Relaxed surfaces of DyVO3 (Pnma)

Miller indices refer to the conventional cell with roughly a = 5.6 Å, b = 7.6 Å, c = 5.3 Å. A slab's termination, or an adsorbate's site, needn't be the most stable one. Unless it was free, the lattice is the bulk crystal's, which may come from another functional.

A (100) slab with H added as an adsorbate (8 Dy, 1 H, 24 O and 8 V atoms, net moment 1 μB), relaxed in r2SCAN+U with the first 12 atoms held:
41
Lattice="5.2859 0 0 0 7.5368 0 0 0 26.0172" pbc="T T F"
O 1.746 3.926 6.703
O 1.746 7.386 6.704
O 4.674 5.655 7.256
Dy 2.495 1.887 7.392
V 0.086 3.884 7.553
V 0.085 7.426 7.554
O 0.357 1.887 7.699
Dy 2.564 5.656 7.913
O 3.679 0.422 8.69
O 3.678 3.351 8.69
O 0.961 4.201 9.298
O 0.963 7.108 9.297
Dy 5.121 1.886 9.948
O 3.26 5.658 10.121
V 2.639 3.789 10.35
V 2.642 7.519 10.36
O 2.043 1.882 10.458
Dy 0.111 5.66 10.795
O 4.294 0.446 11.52
O 4.281 3.335 11.499
O 1.632 4.183 12.015
O 1.648 7.106 12.035
Dy 2.749 1.894 12.718
O 4.676 5.666 13.016
V 0.005 0.024 13.201
V 5.262 3.756 13.175
O 0.633 1.889 13.45
Dy 2.477 5.615 13.558
O 3.576 3.329 14.233
O 3.616 0.516 14.276
O 0.986 4.194 14.827
O 1.056 7.091 14.859
Dy 5.122 1.959 15.615
O 3.153 5.687 15.734
V 2.8 0.004 15.981
V 2.711 3.749 16.036
Dy 5.235 5.601 16.231
O 1.972 1.777 16.583
O 4.399 0.18 16.876
O 4.445 3.601 16.934
H 1.993 1.8 17.547

A (100) slab with H added as an adsorbate (8 Dy, 1 H, 24 O and 8 V atoms, net moment 1 μB), relaxed in r2SCAN+U with the first 12 atoms held:
41
Lattice="5.2859 0 0 0 7.5368 0 0 0 26.0172" pbc="T T F"
O 1.746 3.926 6.703
O 1.746 7.386 6.704
O 4.674 5.655 7.256
Dy 2.495 1.887 7.392
V 0.086 3.884 7.553
V 0.085 7.426 7.554
O 0.357 1.887 7.699
Dy 2.564 5.656 7.913
O 3.679 0.422 8.69
O 3.678 3.351 8.69
O 0.961 4.201 9.298
O 0.963 7.108 9.297
Dy 5.121 1.892 9.949
O 3.257 5.654 10.124
V 2.638 7.523 10.346
V 2.641 3.79 10.362
O 2.042 1.892 10.459
Dy 0.109 5.649 10.794
O 4.28 0.433 11.495
O 4.295 3.323 11.522
O 1.652 4.204 12.033
O 1.627 7.133 12.024
Dy 2.745 1.877 12.72
O 4.679 5.633 13.012
V 5.263 0.017 13.175
V 0.004 3.747 13.202
O 0.632 1.893 13.457
Dy 2.484 5.692 13.549
O 3.58 0.434 14.221
O 3.612 3.243 14.284
O 0.99 7.119 14.827
O 1.055 4.215 14.869
Dy 5.119 1.829 15.623
O 3.17 5.633 15.71
V 2.714 0.023 16.026
V 2.793 3.782 15.978
Dy 5.241 5.72 16.236
O 1.983 1.985 16.574
O 4.449 0.18 16.931
O 4.381 3.607 16.883
H 2.032 1.965 17.538

A (100) slab with H added as an adsorbate (8 Dy, 1 H, 24 O and 8 V atoms, net moment 1 μB), relaxed in r2SCAN+U with the first 12 atoms held:
41
Lattice="5.2859 0 0 0 7.5368 0 0 0 26.0172" pbc="T T F"
O 1.746 3.926 6.703
O 1.746 7.386 6.704
O 4.674 5.655 7.256
Dy 2.495 1.887 7.392
V 0.086 3.884 7.553
V 0.085 7.426 7.554
O 0.357 1.887 7.699
Dy 2.564 5.656 7.913
O 3.679 0.422 8.69
O 3.678 3.351 8.69
O 0.961 4.201 9.298
O 0.963 7.108 9.297
Dy 5.123 1.89 9.959
O 3.254 5.655 10.125
V 2.643 7.529 10.347
V 2.645 3.783 10.361
O 2.045 1.89 10.485
Dy 0.108 5.649 10.783
O 4.277 0.437 11.51
O 4.292 3.321 11.531
O 1.65 4.213 12.01
O 1.63 7.112 12.005
Dy 2.765 1.881 12.775
O 4.692 5.631 13.02
V 5.285 0.008 13.178
V 0.022 3.749 13.198
O 0.621 1.893 13.454
Dy 2.497 5.691 13.48
O 3.609 0.371 14.241
O 3.638 3.309 14.278
O 1.155 4.3 14.804
O 1.039 7.061 14.775
Dy 5.124 1.809 15.674
V 2.654 3.647 15.984
V 2.676 7.504 15.993
O 2.041 1.903 16.187
Dy 0.035 5.687 16.244
O 4.357 3.745 16.788
O 4.486 0.057 16.879
O 2.21 5.649 16.995
H 2.636 5.616 17.858

A (100) slab with H added as an adsorbate (8 Dy, 1 H, 24 O and 8 V atoms, net moment 1 μB), relaxed in r2SCAN+U with the first 12 atoms held:
41
Lattice="5.2859 0 0 0 7.5368 0 0 0 26.0172" pbc="T T F"
O 1.746 3.926 6.703
O 1.746 7.386 6.704
O 4.674 5.655 7.256
Dy 2.495 1.887 7.392
V 0.086 3.884 7.553
V 0.085 7.426 7.554
O 0.357 1.887 7.699
Dy 2.564 5.656 7.913
O 3.679 0.422 8.69
O 3.678 3.351 8.69
O 0.961 4.201 9.298
O 0.963 7.108 9.297
Dy 5.128 1.895 9.947
O 3.265 5.656 10.117
V 2.642 7.522 10.345
V 2.646 3.794 10.368
O 2.053 1.892 10.475
Dy 0.115 5.645 10.797
O 4.285 0.431 11.481
O 4.3 3.33 11.515
O 1.676 4.221 12.043
O 1.642 7.121 12.021
Dy 2.781 1.874 12.736
V 5.273 0.019 13.136
O 4.685 5.628 13.052
V 0.022 3.744 13.184
O 0.646 1.896 13.385
Dy 2.49 5.713 13.599
O 3.612 0.359 14.202
O 3.679 3.252 14.32
O 1.003 7.174 14.798
O 1.032 4.203 14.858
Dy 5.252 1.776 15.599
O 3.039 5.605 15.838
V 2.672 3.66 15.912
V 2.703 0.128 16.036
Dy 5.155 5.816 16.113
O 1.992 2.012 16.419
O 4.534 0.196 16.928
O 4.459 3.573 16.997
H 4.326 3.247 17.894

A (100) slab with H added as an adsorbate (8 Dy, 1 H, 24 O and 8 V atoms, net moment 1 μB), relaxed in r2SCAN+U with the first 12 atoms held:
41
Lattice="5.2859 0 0 0 7.5368 0 0 0 26.0172" pbc="T T F"
O 1.746 3.926 6.703
O 1.746 7.386 6.704
O 4.674 5.655 7.256
Dy 2.495 1.887 7.392
V 0.086 3.884 7.553
V 0.085 7.426 7.554
O 0.357 1.887 7.699
Dy 2.564 5.656 7.913
O 3.679 0.422 8.69
O 3.678 3.351 8.69
O 0.961 4.201 9.298
O 0.963 7.108 9.297
Dy 5.133 1.889 9.945
O 3.262 5.657 10.119
V 2.647 3.792 10.356
V 2.644 7.52 10.357
O 2.057 1.886 10.476
Dy 0.115 5.651 10.797
O 4.3 0.445 11.495
O 4.296 3.347 11.491
O 1.66 4.195 12.042
O 1.666 7.092 12.025
Dy 2.789 1.902 12.735
V 0.01 0.026 13.142
O 4.694 5.677 13.057
V 0.008 3.754 13.169
O 0.654 1.873 13.38
Dy 2.499 5.654 13.604
O 3.629 0.452 14.247
O 3.667 3.363 14.256
O 0.991 4.169 14.83
O 1.046 7.149 14.829
Dy 5.254 1.831 15.556
O 3.041 5.68 15.824
V 2.754 0.132 16.01
V 2.642 3.627 15.991
Dy 5.158 5.712 16.062
O 1.968 1.789 16.444
O 4.437 0.173 16.844
O 4.564 3.565 17.039
H 4.509 3.237 17.94

A (100) slab (8 Dy, 24 O and 8 V atoms), relaxed in r2SCAN+U with the first 12 atoms held:
40
Lattice="5.2859 0 0 0 7.5368 0 0 0 26.0172" pbc="T T F"
O 1.746 3.926 6.703
O 1.746 7.386 6.704
O 4.674 5.655 7.256
Dy 2.495 1.887 7.392
V 0.086 3.884 7.553
V 0.085 7.426 7.554
O 0.357 1.887 7.699
Dy 2.564 5.656 7.913
O 3.679 0.422 8.69
O 3.678 3.351 8.69
O 0.961 4.201 9.298
O 0.963 7.108 9.297
Dy 5.13 1.887 9.949
O 3.26 5.655 10.124
V 2.645 3.791 10.353
V 2.645 7.52 10.354
O 2.054 1.886 10.471
Dy 0.114 5.655 10.798
O 4.298 0.436 11.5
O 4.296 3.341 11.497
O 1.652 4.2 12.031
O 1.656 7.105 12.024
Dy 2.765 1.886 12.728
O 4.7 5.662 13.057
V 0.007 0.026 13.171
V 0.007 3.753 13.173
O 0.626 1.884 13.405
Dy 2.491 5.663 13.575
O 3.611 0.438 14.229
O 3.62 3.342 14.223
O 1.049 4.192 14.835
O 1.045 7.121 14.836
Dy 5.215 1.888 15.614
O 3.01 5.657 15.822
V 2.736 0.115 15.973
V 2.735 3.658 15.968
Dy 5.146 5.656 16.131
O 2.043 1.888 16.268
O 4.399 0.156 16.822
O 4.397 3.618 16.821
